Relaxed structures from a DFT study of these cases:
- the reaction Al* + CO(g) → Al(CO)* at a top Al atom (originally bonded to 3 F and 3 O) on fluorinated α-Al2O3(0001), with 10.2 F per nm²
- the reaction Al(CO)* + 3 F* → Al vacancy + AlF3(CO)(g) at a top Al atom (originally bonded to 3 F and 3 O) on fluorinated α-Al2O3(0001), with 10.2 F per nm²
- the reaction Al* + 3 F* → Al vacancy + AlF3(g) at a top Al atom (originally bonded to 3 F and 3 O) on fluorinated α-Al2O3(0001), with 10.2 F per nm²
- the reaction Al* + 3 F* + CO(g) → Al vacancy + AlF3(CO)(g) at a top Al atom (originally bonded to 3 F and 3 O) on fluorinated α-Al2O3(0001), with 10.2 F per nm²
- a top Al atom (originally bonded to 3 F and 3 O) carrying 1 CO on fluorinated α-Al2O3(0001), with 10.2 F per nm²

They can include metastable forms and reference structures, such as a clean host or a free molecule. Learned potentials proposed many of the starting structures, and made any amorphous part.

A slab (Al56CF28O71), relaxed in r2SCAN+rVV10 with the first 42 atoms held:
156
Lattice="12.5758 0 0 -6.2879 10.891 0 0 0 30" pbc="T T F"
F 8.126 1.446 6.001
F 3.639 3.002 6.001
F -0.848 4.56 6
F 7.23 6.113 6.001
F 2.74 7.672 6
F -1.755 9.225 6
F 6.331 10.783 6
Al 0.031 0.167 7.603
Al 8.114 1.724 7.604
Al 3.624 3.28 7.603
Al -0.867 4.836 7.604
Al 7.217 6.391 7.604
Al 2.726 7.947 7.604
Al -1.766 9.503 7.603
F 8.436 0.029 8.319
F 3.944 1.584 8.319
F -0.547 3.14 8.318
F 7.538 4.697 8.318
F 3.046 6.253 8.318
F -1.445 7.808 8.318
F 6.639 9.364 8.318
O 11.106 0.622 8.385
O 1.325 1.072 8.357
O 6.614 2.178 8.385
O 9.409 2.628 8.357
O 2.123 3.734 8.385
O 4.918 4.184 8.357
O -2.368 5.29 8.385
O 0.427 5.74 8.357
O 5.716 6.846 8.385
O -4.065 7.295 8.357
O 1.225 8.402 8.385
O 4.02 8.852 8.357
O -3.267 9.957 8.384
O -0.472 10.407 8.357
Al 5.508 1.033 9.221
Al 1.017 2.589 9.221
Al 9.102 4.145 9.221
Al 4.61 5.701 9.221
Al 0.118 7.257 9.221
Al -4.372 8.813 9.221
Al 3.712 10.369 9.221
Al 2.663 0.471 9.542
Al 10.746 2.025 9.544
Al 6.256 3.581 9.543
Al 1.765 5.137 9.541
Al -2.728 6.693 9.543
Al 5.358 8.249 9.542
Al 0.866 9.806 9.542
O 4.29 0.107 10.467
O 6.814 0.523 10.488
O 9.608 0.899 10.47
O -0.203 1.665 10.468
O 2.32 2.083 10.485
O 5.12 2.455 10.464
O 7.883 3.222 10.468
O 10.406 3.637 10.487
O 0.627 4.012 10.466
O 3.389 4.781 10.462
O 5.916 5.196 10.485
O 8.712 5.568 10.469
O -1.101 6.334 10.468
O 1.423 6.75 10.488
O 4.221 7.125 10.467
O 6.985 7.89 10.469
O -3.068 8.306 10.489
O -0.27 8.68 10.467
O 2.492 9.445 10.469
O 5.017 9.861 10.489
O -4.762 10.235 10.468
Al 0.015 0.01 11.296
Al 8.095 1.567 11.301
Al 3.609 3.124 11.293
Al -0.884 4.676 11.292
Al 7.201 6.231 11.298
Al 2.71 7.789 11.294
Al -1.78 9.345 11.293
Al 5.376 1.033 11.823
Al 0.887 2.585 11.82
Al 8.962 4.14 11.825
Al 4.48 5.699 11.817
Al -0.012 7.253 11.818
Al -4.505 8.81 11.821
Al 3.577 10.366 11.822
O 11.153 0.513 12.631
O 3.856 1.692 12.632
O 6.672 2.064 12.621
O 2.171 3.625 12.628
O 4.692 4.05 12.631
O -2.322 5.181 12.628
O 0.205 5.597 12.65
O 2.967 6.364 12.647
O 5.765 6.74 12.63
O -1.524 7.92 12.649
O 1.273 8.294 12.63
O -3.219 9.853 12.634
O 8.356 0.136 12.662
O 1.102 0.929 12.651
O 9.189 2.484 12.651
O -0.625 3.25 12.65
O 7.452 4.802 12.658
O 8.29 7.154 12.652
O 3.798 8.711 12.652
O 6.56 9.474 12.655
O -0.694 10.268 12.656
Al 2.736 0.578 13.58
Al 10.812 2.125 13.578
Al 6.301 3.666 13.601
Al 1.838 5.231 13.572
Al -2.661 6.794 13.574
Al 5.424 8.347 13.583
Al 0.931 9.906 13.586
Al 12.461 0.007 13.889
Al 7.958 1.562 13.898
Al 3.495 3.114 13.888
Al -1.014 4.67 13.884
Al 7.068 6.223 13.892
Al 2.583 7.783 13.885
Al -1.913 9.351 13.886
O 2.373 1.979 14.731
F 5.073 2.586 14.684
O 10.457 3.532 14.734
O 5.961 5.094 14.742
O 1.478 6.638 14.732
O -3.01 8.201 14.734
O 5.065 9.757 14.741
O 6.862 0.42 14.765
F 9.535 1.011 14.809
O -0.421 1.522 14.762
O 7.67 3.08 14.765
F 0.551 4.125 14.806
O 3.172 4.631 14.758
F 8.639 5.684 14.807
O -1.322 6.184 14.76
F 4.147 7.236 14.799
O 6.769 7.744 14.767
F -0.34 8.782 14.784
O 2.27 9.293 14.767
F -4.839 10.347 14.809
O -2.215 10.863 14.779
Al 0.873 2.431 15.509
Al 8.957 3.988 15.513
Al 4.459 5.533 15.522
Al -0.025 7.089 15.49
Al -4.513 8.655 15.507
Al 3.56 10.209 15.51
Al 5.376 0.793 15.639
F 5.244 1.74 16.994
F 0.855 2.687 17.118
F 8.956 4.261 17.12
F 4.422 5.841 17.121
F -0.052 7.415 17.091
F -4.464 8.94 17.113
F 3.493 10.467 17.119
C -0.748 10.224 17.347
O -0.751 9.849 18.4

A slab (Al56CF28O71), relaxed in r2SCAN+rVV10 with the first 42 atoms held:
156
Lattice="12.5758 0 0 -6.2879 10.891 0 0 0 30" pbc="T T F"
F 8.126 1.446 6.001
F 3.639 3.002 6.001
F -0.848 4.56 6
F 7.23 6.113 6.001
F 2.74 7.672 6
F -1.755 9.225 6
F 6.331 10.783 6
Al 0.031 0.167 7.603
Al 8.114 1.724 7.604
Al 3.624 3.28 7.603
Al -0.867 4.836 7.604
Al 7.217 6.391 7.604
Al 2.726 7.947 7.604
Al -1.766 9.503 7.603
F 8.436 0.029 8.319
F 3.944 1.584 8.319
F -0.547 3.14 8.318
F 7.538 4.697 8.318
F 3.046 6.253 8.318
F -1.445 7.808 8.318
F 6.639 9.364 8.318
O 11.106 0.622 8.385
O 1.325 1.072 8.357
O 6.614 2.178 8.385
O 9.409 2.628 8.357
O 2.123 3.734 8.385
O 4.918 4.184 8.357
O -2.368 5.29 8.385
O 0.427 5.74 8.357
O 5.716 6.846 8.385
O -4.065 7.295 8.357
O 1.225 8.402 8.385
O 4.02 8.852 8.357
O -3.267 9.957 8.384
O -0.472 10.407 8.357
Al 5.508 1.033 9.221
Al 1.017 2.589 9.221
Al 9.102 4.145 9.221
Al 4.61 5.701 9.221
Al 0.118 7.257 9.221
Al -4.372 8.813 9.221
Al 3.712 10.369 9.221
Al 2.663 0.47 9.542
Al 10.747 2.026 9.542
Al 6.255 3.581 9.543
Al 1.764 5.137 9.542
Al -2.727 6.693 9.543
Al 5.357 8.249 9.543
Al 0.865 9.805 9.543
O 4.29 0.109 10.466
O 6.814 0.525 10.486
O 9.611 0.9 10.468
O -0.204 1.667 10.468
O 2.319 2.083 10.484
O 5.119 2.456 10.465
O 7.882 3.222 10.468
O 10.406 3.638 10.488
O 0.626 4.012 10.466
O 3.39 4.778 10.467
O 5.915 5.194 10.488
O 8.711 5.567 10.468
O -1.101 6.333 10.468
O 1.424 6.749 10.488
O 4.221 7.123 10.468
O 6.983 7.889 10.47
O -3.068 8.304 10.488
O -0.271 8.678 10.466
O 2.494 9.445 10.469
O 5.017 9.861 10.489
O -4.763 10.235 10.466
Al 0.016 0.011 11.295
Al 8.098 1.565 11.294
Al 3.607 3.12 11.295
Al -0.884 4.678 11.294
Al 7.201 6.232 11.297
Al 2.709 7.789 11.296
Al -1.781 9.346 11.297
Al 5.374 1.03 11.825
Al 0.885 2.587 11.82
Al 8.965 4.143 11.822
Al 4.477 5.696 11.82
Al -0.014 7.256 11.82
Al -4.503 8.81 11.82
Al 3.58 10.365 11.82
O 11.154 0.514 12.629
O 1.101 0.93 12.649
O 3.856 1.703 12.63
O 6.663 2.069 12.626
O 2.168 3.628 12.629
O 4.694 4.044 12.648
O -2.325 5.185 12.631
O 0.202 5.598 12.649
O 5.761 6.737 12.632
O 1.275 8.294 12.627
O -3.219 9.851 12.624
O -0.689 10.265 12.646
O 8.358 0.138 12.651
O 9.186 2.487 12.652
O -0.628 3.252 12.652
O 7.454 4.802 12.659
O 2.969 6.363 12.654
O 8.288 7.151 12.651
O -1.524 7.923 12.651
O 3.8 8.707 12.653
O 6.562 9.475 12.652
Al 2.738 0.579 13.572
Al 10.811 2.126 13.577
Al 6.305 3.668 13.588
Al 1.83 5.235 13.577
Al -2.659 6.804 13.576
Al 5.428 8.351 13.577
Al 0.932 9.905 13.581
Al 12.463 0.007 13.89
Al 7.961 1.56 13.886
Al 3.484 3.109 13.893
Al -1.016 4.68 13.886
Al 7.066 6.224 13.89
Al 2.576 7.782 13.89
Al -1.916 9.358 13.895
O 4.074 0.005 14.726
O 6.875 0.42 14.742
O 2.358 1.98 14.729
O 10.456 3.537 14.735
O 5.96 5.083 14.739
O 1.465 6.643 14.73
O -3.024 8.209 14.733
O 5.064 9.755 14.736
F 9.536 1.017 14.799
O -0.429 1.522 14.763
F 5.024 2.552 14.785
O 7.659 3.074 14.767
F 0.544 4.127 14.81
O 3.163 4.629 14.76
F 8.631 5.681 14.82
O -1.326 6.194 14.761
F 4.136 7.228 14.831
O 6.761 7.742 14.761
F -0.347 8.791 14.802
O 2.275 9.296 14.762
F -4.844 10.348 14.811
Al 0.863 2.432 15.509
Al 8.955 3.99 15.5
Al 4.454 5.535 15.507
Al -0.033 7.102 15.518
Al -4.525 8.656 15.516
Al 3.561 10.213 15.508
Al 5.404 0.723 15.66
F 0.875 2.681 17.119
F 8.881 4.179 17.119
F 4.472 5.68 17.132
F -0.025 7.301 17.132
F -4.57 8.903 17.125
F 3.524 10.507 17.111
F -0.979 10.737 17.071
C 6.103 2.17 17.185
O 6.433 2.693 18.116

A slab (Al56CF28O71), relaxed in r2SCAN+rVV10 with the first 42 atoms held:
156
Lattice="12.5758 0 0 -6.2879 10.891 0 0 0 30" pbc="T T F"
F 8.126 1.446 6.001
F 3.639 3.002 6.001
F -0.848 4.56 6
F 7.23 6.113 6.001
F 2.74 7.672 6
F -1.755 9.225 6
F 6.331 10.783 6
Al 0.031 0.167 7.603
Al 8.114 1.724 7.604
Al 3.624 3.28 7.603
Al -0.867 4.836 7.604
Al 7.217 6.391 7.604
Al 2.726 7.947 7.604
Al -1.766 9.503 7.603
F 8.436 0.029 8.319
F 3.944 1.584 8.319
F -0.547 3.14 8.318
F 7.538 4.697 8.318
F 3.046 6.253 8.318
F -1.445 7.808 8.318
F 6.639 9.364 8.318
O 11.106 0.622 8.385
O 1.325 1.072 8.357
O 6.614 2.178 8.385
O 9.409 2.628 8.357
O 2.123 3.734 8.385
O 4.918 4.184 8.357
O -2.368 5.29 8.385
O 0.427 5.74 8.357
O 5.716 6.846 8.385
O -4.065 7.295 8.357
O 1.225 8.402 8.385
O 4.02 8.852 8.357
O -3.267 9.957 8.384
O -0.472 10.407 8.357
Al 5.508 1.033 9.221
Al 1.017 2.589 9.221
Al 9.102 4.145 9.221
Al 4.61 5.701 9.221
Al 0.118 7.257 9.221
Al -4.372 8.813 9.221
Al 3.712 10.369 9.221
Al 2.664 0.471 9.542
Al 10.747 2.026 9.543
Al 6.255 3.581 9.544
Al 1.764 5.137 9.541
Al -2.728 6.692 9.543
Al 5.358 8.249 9.542
Al 0.866 9.806 9.542
O 4.29 0.108 10.468
O 6.814 0.523 10.487
O 9.61 0.9 10.469
O -0.202 1.665 10.469
O 2.321 2.083 10.485
O 5.119 2.455 10.465
O 7.882 3.222 10.469
O 10.405 3.636 10.488
O 0.626 4.012 10.466
O 3.388 4.781 10.462
O 5.916 5.196 10.484
O 8.71 5.567 10.469
O -1.102 6.332 10.468
O 1.422 6.749 10.488
O 4.221 7.125 10.466
O 6.985 7.89 10.469
O -3.067 8.306 10.489
O -0.27 8.678 10.466
O 2.494 9.445 10.468
O 5.018 9.862 10.489
O -4.76 10.235 10.468
Al 0.018 0.011 11.296
Al 8.096 1.566 11.297
Al 3.608 3.125 11.295
Al -0.886 4.674 11.294
Al 7.199 6.231 11.297
Al 2.71 7.789 11.293
Al -1.779 9.346 11.292
Al 5.374 1.032 11.829
Al 0.887 2.586 11.822
Al 8.958 4.14 11.826
Al 4.478 5.7 11.815
Al -0.014 7.251 11.818
Al -4.502 8.81 11.82
Al 3.583 10.366 11.819
O 11.156 0.515 12.631
O 3.86 1.697 12.637
O 6.667 2.064 12.627
O 2.168 3.626 12.63
O 4.688 4.056 12.628
O -2.326 5.18 12.631
O 0.201 5.595 12.648
O 2.968 6.366 12.65
O 5.761 6.742 12.628
O 8.289 7.15 12.649
O -1.526 7.918 12.648
O 1.275 8.292 12.624
O -3.217 9.853 12.633
O 8.36 0.138 12.652
O 1.106 0.931 12.654
O 9.185 2.486 12.655
O -0.628 3.25 12.654
O 7.449 4.798 12.664
O 3.801 8.708 12.652
O 6.565 9.477 12.652
O -0.69 10.262 12.652
Al 2.745 0.581 13.585
Al 10.809 2.124 13.581
Al 6.284 3.662 13.609
Al 1.83 5.235 13.572
Al -2.661 6.793 13.576
Al 5.429 8.354 13.573
Al 0.942 9.898 13.568
Al 12.467 0.01 13.89
Al 7.954 1.562 13.891
Al 3.495 3.117 13.892
Al -1.016 4.674 13.888
Al 7.066 6.225 13.886
Al 2.579 7.778 13.888
Al -1.918 9.34 13.884
O 2.374 1.98 14.737
F 5.049 2.652 14.725
O 10.455 3.534 14.741
O 5.961 5.102 14.741
O 1.464 6.643 14.725
O -3.023 8.199 14.731
O 5.069 9.757 14.737
O 6.886 0.402 14.751
F 9.537 1.015 14.799
O -0.424 1.522 14.767
O 7.656 3.069 14.779
F 0.543 4.124 14.813
O 3.158 4.638 14.755
F 8.633 5.678 14.818
O -1.326 6.189 14.76
F 4.135 7.232 14.833
O 6.763 7.746 14.757
F -0.346 8.78 14.798
O 2.277 9.292 14.759
F -4.836 10.35 14.815
O -2.207 10.864 14.767
Al 0.872 2.434 15.507
Al 8.951 3.987 15.506
Al 4.451 5.538 15.504
Al -0.032 7.091 15.52
Al -4.522 8.651 15.513
Al 3.563 10.21 15.504
Al 5.447 0.502 15.737
C 5.754 2.095 17.143
F 0.897 2.672 17.12
F 8.872 4.18 17.125
F 4.46 5.665 17.131
F -0.023 7.27 17.137
F -4.553 8.902 17.122
F -0.798 10.434 17.084
F 3.523 10.5 17.108
O 5.942 2.81 17.979

A slab (Al56CF28O71), relaxed in r2SCAN+rVV10 with the first 42 atoms held:
156
Lattice="12.5758 0 0 -6.2879 10.891 0 0 0 30" pbc="T T F"
F 8.126 1.446 6.001
F 3.639 3.002 6.001
F -0.848 4.56 6
F 7.23 6.113 6.001
F 2.74 7.672 6
F -1.755 9.225 6
F 6.331 10.783 6
Al 0.031 0.167 7.603
Al 8.114 1.724 7.604
Al 3.624 3.28 7.603
Al -0.867 4.836 7.604
Al 7.217 6.391 7.604
Al 2.726 7.947 7.604
Al -1.766 9.503 7.603
F 8.436 0.029 8.319
F 3.944 1.584 8.319
F -0.547 3.14 8.318
F 7.538 4.697 8.318
F 3.046 6.253 8.318
F -1.445 7.808 8.318
F 6.639 9.364 8.318
O 11.106 0.622 8.385
O 1.325 1.072 8.357
O 6.614 2.178 8.385
O 9.409 2.628 8.357
O 2.123 3.734 8.385
O 4.918 4.184 8.357
O -2.368 5.29 8.385
O 0.427 5.74 8.357
O 5.716 6.846 8.385
O -4.065 7.295 8.357
O 1.225 8.402 8.385
O 4.02 8.852 8.357
O -3.267 9.957 8.384
O -0.472 10.407 8.357
Al 5.508 1.033 9.221
Al 1.017 2.589 9.221
Al 9.102 4.145 9.221
Al 4.61 5.701 9.221
Al 0.118 7.257 9.221
Al -4.372 8.813 9.221
Al 3.712 10.369 9.221
Al 2.664 0.471 9.542
Al 10.746 2.026 9.543
Al 6.255 3.581 9.544
Al 1.764 5.137 9.541
Al -2.728 6.692 9.543
Al 5.358 8.249 9.542
Al 0.866 9.806 9.541
O 4.29 0.108 10.468
O 6.814 0.523 10.487
O 9.61 0.9 10.469
O -0.203 1.666 10.469
O 2.321 2.083 10.485
O 5.119 2.455 10.465
O 7.881 3.222 10.469
O 10.405 3.636 10.488
O 0.625 4.012 10.466
O 3.388 4.781 10.462
O 5.917 5.196 10.485
O 8.711 5.567 10.47
O -1.102 6.333 10.468
O 1.423 6.749 10.488
O 4.221 7.125 10.467
O 6.985 7.89 10.469
O -3.068 8.305 10.489
O -0.27 8.678 10.466
O 2.494 9.445 10.468
O 5.018 9.862 10.489
O -4.761 10.235 10.467
Al 0.018 0.011 11.295
Al 8.096 1.566 11.297
Al 3.608 3.125 11.295
Al -0.886 4.675 11.293
Al 7.2 6.231 11.298
Al 2.71 7.789 11.294
Al -1.779 9.346 11.293
Al 5.374 1.032 11.828
Al 0.887 2.586 11.821
Al 8.958 4.141 11.826
Al 4.478 5.7 11.815
Al -0.014 7.252 11.818
Al -4.502 8.81 11.82
Al 3.583 10.366 11.819
O 11.155 0.515 12.63
O 3.859 1.698 12.636
O 6.666 2.064 12.626
O 2.168 3.626 12.629
O 4.689 4.055 12.629
O -2.326 5.18 12.631
O 0.201 5.595 12.648
O 5.762 6.741 12.63
O -1.525 7.918 12.649
O 1.275 8.292 12.624
O -3.217 9.853 12.632
O 8.36 0.137 12.651
O 1.105 0.931 12.653
O 9.184 2.486 12.655
O -0.628 3.25 12.653
O 7.449 4.799 12.665
O 2.968 6.365 12.651
O 8.289 7.15 12.651
O 3.802 8.708 12.652
O 6.564 9.477 12.651
O -0.69 10.262 12.652
Al 2.745 0.581 13.584
Al 10.81 2.125 13.58
Al 6.285 3.662 13.608
Al 1.83 5.234 13.571
Al -2.66 6.794 13.576
Al 5.43 8.353 13.575
Al 0.942 9.898 13.569
Al 12.465 0.01 13.888
Al 7.955 1.561 13.89
Al 3.494 3.115 13.891
Al -1.016 4.674 13.888
Al 7.067 6.224 13.889
Al 2.579 7.778 13.888
Al -1.917 9.341 13.885
O 6.886 0.403 14.749
O 2.373 1.979 14.737
F 5.048 2.644 14.727
O 10.454 3.535 14.74
O 5.96 5.101 14.743
O 1.464 6.642 14.726
O -3.023 8.2 14.732
O 5.068 9.757 14.735
F 9.537 1.014 14.799
O -0.425 1.523 14.766
O 7.656 3.068 14.779
F 0.543 4.123 14.812
O 3.158 4.637 14.753
F 8.633 5.678 14.822
O -1.326 6.189 14.76
F 4.136 7.231 14.834
O 6.765 7.746 14.76
F -0.346 8.78 14.798
O 2.278 9.292 14.759
F -4.835 10.351 14.805
O -2.206 10.868 14.763
Al 0.871 2.432 15.508
Al 8.951 3.986 15.506
Al 4.45 5.536 15.504
Al -0.031 7.092 15.52
Al -4.521 8.658 15.512
Al 3.563 10.211 15.505
Al 5.446 0.519 15.732
C 5.787 2.107 17.142
F 0.895 2.68 17.12
F 8.869 4.174 17.126
F 4.458 5.656 17.133
F -0.021 7.272 17.136
F -4.55 8.938 17.116
F -0.807 10.455 17.083
F 3.522 10.497 17.109
O 5.993 2.818 17.977

A slab (Al56CF28O71), relaxed in r2SCAN+rVV10 with the first 42 atoms held:
156
Lattice="12.5758 0 0 -6.2879 10.891 0 0 0 30" pbc="T T F"
F 8.126 1.446 6.001
F 3.639 3.002 6.001
F -0.848 4.56 6
F 7.23 6.113 6.001
F 2.74 7.672 6
F -1.755 9.225 6
F 6.331 10.783 6
Al 0.031 0.167 7.603
Al 8.114 1.724 7.604
Al 3.624 3.28 7.603
Al -0.867 4.836 7.604
Al 7.217 6.391 7.604
Al 2.726 7.947 7.604
Al -1.766 9.503 7.603
F 8.436 0.029 8.319
F 3.944 1.584 8.319
F -0.547 3.14 8.318
F 7.538 4.697 8.318
F 3.046 6.253 8.318
F -1.445 7.808 8.318
F 6.639 9.364 8.318
O 11.106 0.622 8.385
O 1.325 1.072 8.357
O 6.614 2.178 8.385
O 9.409 2.628 8.357
O 2.123 3.734 8.385
O 4.918 4.184 8.357
O -2.368 5.29 8.385
O 0.427 5.74 8.357
O 5.716 6.846 8.385
O -4.065 7.295 8.357
O 1.225 8.402 8.385
O 4.02 8.852 8.357
O -3.267 9.957 8.384
O -0.472 10.407 8.357
Al 5.508 1.033 9.221
Al 1.017 2.589 9.221
Al 9.102 4.145 9.221
Al 4.61 5.701 9.221
Al 0.118 7.257 9.221
Al -4.372 8.813 9.221
Al 3.712 10.369 9.221
Al 2.672 0.477 9.541
Al 10.751 2.033 9.534
Al 6.249 3.584 9.545
Al -2.726 6.693 9.539
Al 5.358 8.245 9.538
Al 0.867 9.805 9.539
Al 1.764 5.133 9.553
O 4.301 0.105 10.471
O 6.816 0.519 10.488
O 9.616 0.904 10.47
O -0.203 1.67 10.466
O 2.324 2.083 10.493
O 5.125 2.452 10.476
O 7.876 3.23 10.452
O 10.414 3.643 10.485
O 0.623 4.01 10.485
O 3.383 4.778 10.467
O 5.913 5.199 10.472
O 8.714 5.573 10.471
O -1.107 6.336 10.47
O 1.419 6.751 10.489
O 4.219 7.125 10.467
O 6.987 7.893 10.459
O -3.061 8.306 10.481
O -0.264 8.683 10.476
O 2.497 9.439 10.466
O 5.019 9.863 10.485
O -4.749 10.241 10.466
Al 0.031 0.014 11.274
Al 8.083 1.576 11.281
Al 3.611 3.125 11.332
Al -0.892 4.689 11.316
Al 7.183 6.232 11.297
Al 2.712 7.773 11.299
Al -1.778 9.344 11.286
Al 5.386 1.045 11.847
Al 0.903 2.606 11.838
Al 8.938 4.188 11.811
Al 4.465 5.689 11.829
Al -0.006 7.238 11.824
Al -4.484 8.796 11.809
Al 3.588 10.35 11.791
O 8.384 0.141 12.635
O 11.195 0.502 12.611
O 9.171 2.536 12.588
O 4.698 4.057 12.625
O 7.428 4.807 12.638
O 0.2 5.594 12.638
O 5.768 6.74 12.613
O 8.306 7.153 12.626
O 1.284 8.297 12.632
O 3.802 8.711 12.649
O 6.581 9.472 12.621
O -3.189 9.845 12.611
O 1.081 0.958 12.663
O 3.872 1.671 12.651
O 6.696 2.046 12.653
O -0.633 3.212 12.697
O 2.19 3.602 12.664
O -2.306 5.131 12.673
O 2.956 6.358 12.666
O -1.51 7.908 12.659
O -0.671 10.279 12.702
Al 10.717 2.088 13.379
Al 2.71 0.547 13.534
Al 5.452 8.322 13.547
Al 0.966 9.895 13.525
Al -2.667 6.77 13.615
Al 6.28 3.671 13.651
Al 1.809 5.194 13.664
Al 8.042 1.624 13.896
Al -0.953 4.651 13.946
Al 7.104 6.237 13.884
Al 2.601 7.77 13.895
Al -1.873 9.309 13.875
Al 6.223 10.846 13.874
Al 3.536 3.105 13.956
F 7.018 0.398 14.707
O 9.664 1.118 14.686
F 5.103 2.734 14.721
F 8.688 5.684 14.686
O 6.8 7.776 14.724
O -3.006 8.23 14.733
O 5.087 9.714 14.692
F -2.235 10.795 14.716
O 2.5 1.917 14.774
O 7.697 3.128 14.764
F 0.58 4.265 14.769
O 3.196 4.653 14.781
O 5.998 5.148 14.758
O -1.317 6.19 14.778
O 1.48 6.687 14.755
F 4.159 7.248 14.811
F -0.326 8.83 14.825
O 2.286 9.315 14.786
O 10.527 3.47 14.918
O -4.822 10.513 14.876
O -0.389 1.417 15.056
Al 3.597 10.32 15.291
Al 4.487 5.55 15.522
Al -0.029 7.109 15.514
Al -4.525 8.774 15.462
Al 8.881 3.998 15.712
Al 1.285 1.235 15.756
Al 10.716 1.924 16.035
F 10.409 0.225 16.798
F 9.285 2.558 16.846
F 8.82 4.998 17.026
F 4.44 5.829 17.134
F -0.039 7.328 17.134
F -4.54 8.955 17.098
F 1.151 1.457 17.383
C -0.846 2.849 17.695
O -0.517 3.46 18.569

A slab (Al56CF28O71), relaxed in r2SCAN+rVV10 with the first 42 atoms held:
156
Lattice="12.5758 0 0 -6.2879 10.891 0 0 0 30" pbc="T T F"
F 8.126 1.446 6.001
F 3.639 3.002 6.001
F -0.848 4.56 6
F 7.23 6.113 6.001
F 2.74 7.672 6
F -1.755 9.225 6
F 6.331 10.783 6
Al 0.031 0.167 7.603
Al 8.114 1.724 7.604
Al 3.624 3.28 7.603
Al -0.867 4.836 7.604
Al 7.217 6.391 7.604
Al 2.726 7.947 7.604
Al -1.766 9.503 7.603
F 8.436 0.029 8.319
F 3.944 1.584 8.319
F -0.547 3.14 8.318
F 7.538 4.697 8.318
F 3.046 6.253 8.318
F -1.445 7.808 8.318
F 6.639 9.364 8.318
O 11.106 0.622 8.385
O 1.325 1.072 8.357
O 6.614 2.178 8.385
O 9.409 2.628 8.357
O 2.123 3.734 8.385
O 4.918 4.184 8.357
O -2.368 5.29 8.385
O 0.427 5.74 8.357
O 5.716 6.846 8.385
O -4.065 7.295 8.357
O 1.225 8.402 8.385
O 4.02 8.852 8.357
O -3.267 9.957 8.384
O -0.472 10.407 8.357
Al 5.508 1.033 9.221
Al 1.017 2.589 9.221
Al 9.102 4.145 9.221
Al 4.61 5.701 9.221
Al 0.118 7.257 9.221
Al -4.372 8.813 9.221
Al 3.712 10.369 9.221
Al 2.672 0.477 9.541
Al 10.75 2.031 9.538
Al 6.248 3.581 9.547
Al -2.726 6.694 9.538
Al 5.357 8.247 9.537
Al 0.868 9.806 9.539
Al 1.765 5.132 9.553
O 4.302 0.106 10.468
O 6.818 0.519 10.49
O 9.613 0.905 10.472
O -0.207 1.673 10.465
O 2.324 2.084 10.49
O 5.124 2.452 10.478
O 7.878 3.228 10.46
O 10.41 3.646 10.493
O 0.621 4.01 10.485
O 3.384 4.777 10.466
O 5.918 5.195 10.472
O 8.716 5.57 10.473
O -1.111 6.333 10.473
O 1.419 6.751 10.488
O 4.218 7.124 10.464
O 6.988 7.891 10.456
O -3.061 8.305 10.481
O -0.265 8.683 10.472
O 2.496 9.442 10.465
O 5.018 9.864 10.483
O -4.75 10.24 10.461
Al 0.03 0.017 11.275
Al 8.085 1.573 11.288
Al 3.606 3.121 11.336
Al -0.889 4.686 11.319
Al 7.187 6.232 11.285
Al 2.712 7.776 11.298
Al -1.777 9.348 11.283
Al 5.383 1.047 11.85
Al 0.898 2.605 11.842
Al 8.944 4.175 11.81
Al 4.456 5.686 11.824
Al -0.001 7.24 11.819
Al -4.484 8.803 11.806
Al 3.59 10.352 11.794
O 8.388 0.139 12.648
O 11.185 0.501 12.618
O 1.077 0.955 12.648
O 9.182 2.525 12.609
O 4.699 4.057 12.622
O 0.19 5.596 12.637
O 5.763 6.739 12.599
O 8.306 7.15 12.624
O -1.503 7.917 12.648
O 1.284 8.296 12.627
O 3.798 8.706 12.639
O 6.578 9.472 12.607
O -3.186 9.85 12.605
O 3.868 1.671 12.654
O 6.699 2.044 12.657
O -0.642 3.215 12.705
O 2.188 3.605 12.658
O 7.444 4.805 12.662
O -2.327 5.134 12.701
O 2.951 6.355 12.663
O -0.669 10.283 12.699
Al 10.735 2.073 13.437
Al 2.694 0.549 13.546
Al 5.444 8.331 13.532
Al 0.963 9.886 13.533
Al 6.266 3.662 13.644
Al -2.648 6.803 13.586
Al 1.808 5.191 13.666
Al 8.052 1.605 13.899
Al 7.07 6.255 13.86
Al 2.597 7.765 13.895
Al -1.871 9.328 13.873
Al 6.229 10.843 13.874
Al 3.522 3.099 13.964
Al -0.945 4.65 13.952
F 7.012 0.396 14.712
F 5.098 2.733 14.721
O 1.47 6.685 14.75
O 6.793 7.784 14.701
O -3.005 8.237 14.714
O 5.082 9.709 14.671
F -2.235 10.808 14.714
O 9.648 1.128 14.764
O 2.471 1.924 14.765
O 7.695 3.109 14.773
F 0.582 4.267 14.759
O 3.2 4.655 14.777
O 6.004 5.145 14.755
F 8.66 5.747 14.77
O -1.333 6.188 14.783
F 4.157 7.242 14.801
F -0.324 8.832 14.806
O 2.285 9.31 14.78
O 10.489 3.451 14.914
O -4.819 10.509 14.859
O -0.393 1.408 15.011
Al 3.602 10.304 15.3
Al -4.53 8.783 15.45
Al 8.903 4.123 15.469
Al 4.489 5.548 15.525
Al -0.034 7.105 15.524
Al 1.274 1.245 15.792
Al 10.794 1.907 16.125
F 10.427 0.118 16.813
F 8.889 4.494 17.07
F 4.471 5.844 17.131
F -0.045 7.408 17.127
F -4.54 8.821 17.088
F 1.37 1.163 17.411
F -0.985 2.63 17.377
C 9.033 2.14 17.515
O 8.397 2.018 18.429
